Relaxed structures: I-42m V3S(110) on F-43m CdTe(100)

3 cells of V3S(110) on 4 of CdTe(100), with [1-13] along [01-1]; the film is strained by −1.6% and −3.8% in the plane and +2.5% along its normal. The learned potential PET-MAD placed the film on the substrate, for up to three pairs of terminations. DFT then relaxed up to 6 Å on each side of the interface, with the rest of the substrate held and the rest of the film rigid, and the same atoms of each slab alone.

The interface (28 Cd, 24 S, 28 Te and 72 V atoms), relaxed in r2SCAN+rVV10:
152
Lattice="0 9.2304 0 -9.2304 0 0 0 0 48" pbc="T T F"
Cd -6.926 2.304 7.281
Te -4.296 2.308 7.312
Te -0.323 2.311 7.317
Te -8.912 6.923 7.312
Te -4.938 6.926 7.317
Cd -2.311 6.919 7.281
Cd -4.615 0.003 8.996
Cd 0 0.001 8.993
Cd -4.615 4.616 8.993
Cd 0 4.618 8.996
Te -6.925 0.015 10.643
Te -6.922 4.602 10.643
Te -2.309 4.63 10.643
Te -2.307 9.217 10.643
Cd -6.923 2.308 12.268
Cd -2.308 2.308 12.268
Cd -6.923 6.923 12.268
Cd -2.308 6.923 12.268
Te -4.615 2.308 13.9
Te 0 2.308 13.9
Te -4.615 6.923 13.9
Te 0 6.923 13.9
Cd -4.615 0 15.531
Cd 0 0 15.531
Cd -4.615 4.615 15.531
Cd 0 4.615 15.531
Te -6.923 0 17.163
Te -2.308 0 17.163
Te -6.923 4.615 17.163
Te -2.308 4.615 17.163
Cd -6.923 2.308 18.795
Cd -2.308 2.308 18.795
Cd -6.923 6.923 18.795
Cd -2.308 6.923 18.795
Te -4.615 2.308 20.427
Te 0 2.308 20.427
Te -4.615 6.923 20.427
Te 0 6.923 20.427
Cd -4.615 0 22.058
Cd 0 0 22.058
Cd -4.615 4.615 22.058
Cd 0 4.615 22.058
Te -2.315 8.825 23.59
Te -6.953 0.351 23.733
Te -6.92 4.367 23.728
Te -2.318 4.769 23.696
Cd -2.32 2.137 24.533
Cd -6.554 6.987 24.494
Cd -6.438 3.517 26.541
Cd -2.152 5.35 26.606
Cd -7.26 0.475 26.686
Te -4.179 1.753 26.729
Te -4.681 6.777 26.748
Te -0.537 7.76 26.651
Te -0.447 3.013 26.915
Cd -7.493 6.093 27.234
V -2.312 1.952 28.855
V -5.481 4.988 28.896
V -8.556 8.117 29.006
V -7.886 3.948 29.087
V -1.475 4.201 29.214
V -1.722 7.032 29.213
V -4.759 0.921 29.284
V -7.622 1.202 29.304
V -4.499 7.364 29.375
S -2.844 8.986 29.526
S -5.973 2.816 29.607
S -3.333 5.459 29.678
S -9.109 5.847 29.674
S -6.386 8.577 29.714
S -0.231 2.417 29.901
V -6.934 6.404 30.227
V -3.823 3.308 30.316
V -0.757 0.217 30.365
V -3.26 0.975 31.592
V -5.737 1.534 31.59
V -6.349 4.068 31.601
V -8.861 4.579 31.59
V -4.665 5.751 31.64
V -0.178 7.14 31.625
V -2.68 7.692 31.566
V -1.623 2.69 31.696
V -2.105 5.212 31.654
V -5.17 8.275 31.681
V -7.713 8.835 31.67
V -8.182 2.113 31.764
V -6.974 6.344 32.839
V -0.822 0.202 32.879
V -3.911 3.287 32.871
S -6.066 2.747 33.54
S -9.128 5.823 33.543
S -2.984 8.898 33.533
S -0.314 2.337 33.618
S -3.385 5.417 33.579
S -6.457 8.469 33.612
V -4.822 0.906 34.064
V -7.666 1.117 34.077
V -7.908 3.986 34.062
V -1.524 4.211 34.073
V -1.752 7.054 34.059
V -4.588 7.274 34.074
V -2.395 1.748 34.334
V -5.472 4.825 34.334
V -8.549 7.902 34.334
V -0.855 0.21 35.717
V -3.932 3.287 35.717
V -7.008 6.364 35.717
V -6.375 2.442 35.971
V -9.223 2.65 35.973
V -0.222 5.519 35.971
V -3.07 5.726 35.973
V -3.298 8.595 35.971
V -6.146 8.803 35.973
S -8 0.786 36.432
S -4.52 1.209 36.448
S -1.847 3.863 36.432
S -7.597 4.285 36.448
S -4.924 6.94 36.432
S -1.443 7.362 36.448
V -2.353 1.71 37.14
V -5.43 4.787 37.14
V -8.507 7.864 37.14
V -4.272 0.017 38.404
V -6.797 0.568 38.389
V -0.021 1.11 38.398
V -4.819 2.471 38.403
V -7.349 3.094 38.404
V -0.643 3.645 38.389
V -3.098 4.187 38.398
V -7.896 5.548 38.403
V -1.195 6.171 38.404
V -3.72 6.722 38.389
V -6.175 7.264 38.398
V -1.742 8.625 38.403
V -2.39 1.766 39.664
V -5.467 4.842 39.664
V -8.544 7.919 39.664
V -6.395 2.348 40.514
V -9.127 2.69 40.51
V -0.241 5.425 40.514
V -2.974 5.767 40.51
V -3.318 8.501 40.514
V -6.05 8.844 40.51
V -1.015 0.391 40.829
S -8.005 0.702 40.753
S -4.405 1.226 40.757
V -4.092 3.468 40.829
S -1.851 3.779 40.753
S -7.481 4.303 40.757
V -7.169 6.545 40.829
S -4.928 6.856 40.753
S -1.328 7.38 40.757

The strained slab of I-42m V3S(110) alone (24 S and 72 V atoms), relaxed in r2SCAN+rVV10:
96
Lattice="0 9.2304 0 -9.2304 0 0 0 0 25.6" pbc="T T F"
S -6.08 2.711 6.48
S -9.152 5.79 6.485
S -3.002 8.865 6.482
V -2.575 1.802 7.263
V -5.65 4.878 7.262
V -8.726 7.958 7.263
V -4.884 0.895 7.48
V -7.637 1.298 7.545
V -7.96 3.97 7.483
V -1.479 4.378 7.549
V -1.808 7.049 7.481
V -4.558 7.453 7.546
S -0.423 2.348 7.769
S -3.499 5.425 7.769
S -6.574 8.502 7.77
V -1.106 0.132 8.363
V -4.183 3.21 8.364
V -7.258 6.286 8.362
V -3.409 0.873 9.677
V -5.926 1.348 9.734
V -8.409 2.004 9.747
V -1.779 2.592 9.743
V -6.485 3.951 9.678
V -9.002 4.424 9.738
V -2.255 5.082 9.748
V -4.855 5.67 9.743
V -0.332 7.026 9.677
V -2.849 7.502 9.736
V -5.332 8.159 9.748
V -7.933 8.745 9.743
V -0.969 0.085 10.954
V -4.046 3.161 10.955
V -7.123 6.238 10.954
S -6.207 2.645 11.644
S -0.053 5.722 11.645
S -3.131 8.799 11.645
S -0.468 2.238 11.669
S -3.545 5.315 11.67
S -6.622 8.391 11.67
V -4.976 0.794 12.175
V -7.837 1.021 12.194
V -8.052 3.87 12.175
V -1.683 4.098 12.194
V -1.899 6.947 12.175
V -4.76 7.175 12.194
V -2.541 1.641 12.434
V -5.618 4.718 12.434
V -8.694 7.794 12.434
V -1 0.103 13.818
V -4.077 3.18 13.818
V -7.154 6.256 13.818
V -6.521 2.334 14.071
V -0.138 2.542 14.074
V -0.367 5.411 14.071
V -3.215 5.619 14.074
V -3.444 8.488 14.071
V -6.292 8.696 14.074
S -8.146 0.679 14.533
S -4.665 1.101 14.548
S -1.992 3.756 14.533
S -7.742 4.178 14.548
S -5.069 6.832 14.533
S -1.589 7.255 14.548
V -2.498 1.603 15.24
V -5.575 4.679 15.24
V -8.652 7.756 15.24
V -6.942 0.461 16.489
V -0.166 1.003 16.498
V -4.965 2.364 16.504
V -7.494 2.986 16.505
V -0.789 3.538 16.489
V -3.243 4.079 16.498
V -8.041 5.441 16.504
V -1.341 6.063 16.505
V -3.865 6.614 16.489
V -6.32 7.156 16.498
V -1.888 8.517 16.504
V -4.418 9.14 16.505
V -2.536 1.658 17.764
V -5.612 4.735 17.764
V -8.689 7.812 17.764
V -6.54 2.24 18.615
V -0.042 2.583 18.611
V -0.387 5.317 18.615
V -3.119 5.66 18.611
V -3.463 8.394 18.615
V -6.196 8.736 18.611
V -1.161 0.283 18.93
S -8.15 0.595 18.854
S -4.55 1.119 18.858
V -4.237 3.36 18.93
S -1.997 3.672 18.854
S -7.627 4.196 18.858
V -7.314 6.437 18.93
S -5.074 6.748 18.854
S -1.473 7.273 18.858

The interface (28 Cd, 24 S, 28 Te and 72 V atoms), relaxed in r2SCAN+rVV10:
152
Lattice="0 9.2304 0 -9.2304 0 0 0 0 50.4" pbc="T T F"
Te -0.024 2.299 7.373
Te -4.64 6.915 7.373
Cd -9.229 0.595 9.443
Cd -9.217 4.02 9.434
Cd -4.614 5.21 9.443
Cd -4.602 8.635 9.434
Te -6.919 0.006 10.957
Te -2.306 0.007 10.969
Te -6.921 4.622 10.969
Te -2.304 4.622 10.957
Cd -6.899 2.311 12.613
Cd -2.329 2.32 12.615
Cd -6.945 6.935 12.615
Cd -2.283 6.926 12.613
Te -4.615 2.308 14.235
Te 0 2.308 14.235
Te -4.615 6.923 14.235
Te 0 6.923 14.235
Cd -4.615 0 15.867
Cd 0 0 15.867
Cd -4.615 4.615 15.867
Cd 0 4.615 15.867
Te -6.923 0 17.498
Te -2.308 0 17.498
Te -6.923 4.615 17.498
Te -2.308 4.615 17.498
Cd -6.923 2.308 19.13
Cd -2.308 2.308 19.13
Cd -6.923 6.923 19.13
Cd -2.308 6.923 19.13
Te -4.615 2.308 20.762
Te 0 2.308 20.762
Te -4.615 6.923 20.762
Te 0 6.923 20.762
Cd -4.615 0 22.394
Cd 0 0 22.394
Cd -4.615 4.615 22.394
Cd 0 4.615 22.394
Te -6.923 0 24.025
Te -2.308 0 24.025
Te -6.923 4.615 24.025
Te -2.308 4.615 24.025
Cd -6.894 6.959 25.622
Cd -6.95 2.275 25.655
Cd -2.22 2.345 25.67
Cd -2.384 6.893 25.683
Te -4.592 2.181 27.212
Te -9.207 6.972 27.209
Te -9.182 2.294 27.375
Te -4.71 6.817 27.396
Cd -0.919 9.175 28.878
Cd -8.52 4.603 29.027
Cd -3.922 9.224 28.961
Cd -5.023 4.282 29.113
Te -2.219 5.295 29.28
Te -7.017 8.7 29.757
V -9.047 0.892 31.384
V -2.994 3.985 31.388
V -6.042 6.993 31.467
V -2.266 9.155 31.491
V -5.053 0.21 31.651
V -5.324 3.04 31.71
V -8.165 3.302 31.681
V -8.407 6.067 31.668
V -1.999 6.345 31.652
S -3.431 1.816 31.966
S -3.886 7.532 31.958
S -0.417 7.949 32.032
S -6.918 1.483 32.119
S -0.81 4.476 32.12
S -6.535 4.889 32.068
V -7.475 8.514 32.614
V -1.3 2.305 32.715
V -4.375 5.401 32.754
V -0.716 0.013 34
V -3.205 0.574 33.99
V -8.246 1.697 34.048
V -3.767 3.086 34.026
V -6.286 3.622 34.036
V -8.761 4.216 34.048
V -6.868 6.19 34.028
V -0.139 6.699 34.012
V -2.642 7.323 33.991
V -5.162 7.879 34.01
V -5.685 1.123 34.067
V -2.107 4.792 34.063
V -1.322 2.323 35.268
V -4.401 5.405 35.277
V -7.474 8.465 35.254
S -6.955 1.372 35.992
S -3.468 1.791 35.959
S -0.798 4.459 35.989
S -6.548 4.872 35.963
S -3.876 7.538 35.957
S -0.386 7.956 35.956
V -2.251 9.172 36.443
V -5.089 0.164 36.461
V -5.321 3.018 36.462
V -8.171 3.243 36.463
V -8.405 6.098 36.459
V -2.015 6.334 36.452
V -9.038 0.798 36.727
V -2.885 3.875 36.727
V -5.962 6.952 36.727
V -1.344 2.337 38.11
V -4.421 5.413 38.11
V -7.498 8.49 38.11
V -3.788 1.492 38.364
V -6.636 1.699 38.366
V -6.865 4.568 38.364
V -0.482 4.776 38.366
V -0.711 7.645 38.364
V -3.559 7.853 38.366
S -1.933 0.258 38.84
S -8.49 2.913 38.825
S -5.009 3.335 38.84
S -2.336 5.99 38.825
S -8.086 6.412 38.84
S -5.413 9.066 38.825
V -8.996 0.76 39.532
V -2.842 3.837 39.532
V -5.919 6.913 39.532
V -6.664 0.16 40.791
V -2.232 1.521 40.796
V -4.761 2.143 40.797
V -7.286 2.695 40.782
V -0.51 3.237 40.791
V -5.309 4.598 40.796
V -7.838 5.22 40.797
V -1.133 5.771 40.782
V -3.587 6.313 40.791
V -8.386 7.675 40.796
V -1.685 8.297 40.797
V -4.209 8.848 40.782
V -9.033 0.815 42.056
V -2.88 3.892 42.056
V -5.956 6.969 42.056
V -3.807 1.397 42.907
V -6.54 1.74 42.903
V -6.884 4.474 42.907
V -0.386 4.817 42.903
V -0.731 7.551 42.907
V -3.463 7.894 42.903
S -8.495 2.829 43.146
S -2.341 5.906 43.146
S -5.418 8.982 43.146
S -1.817 0.276 43.15
V -1.504 2.517 43.222
S -4.894 3.353 43.15
V -4.581 5.594 43.222
S -7.971 6.43 43.15
V -7.658 8.671 43.222
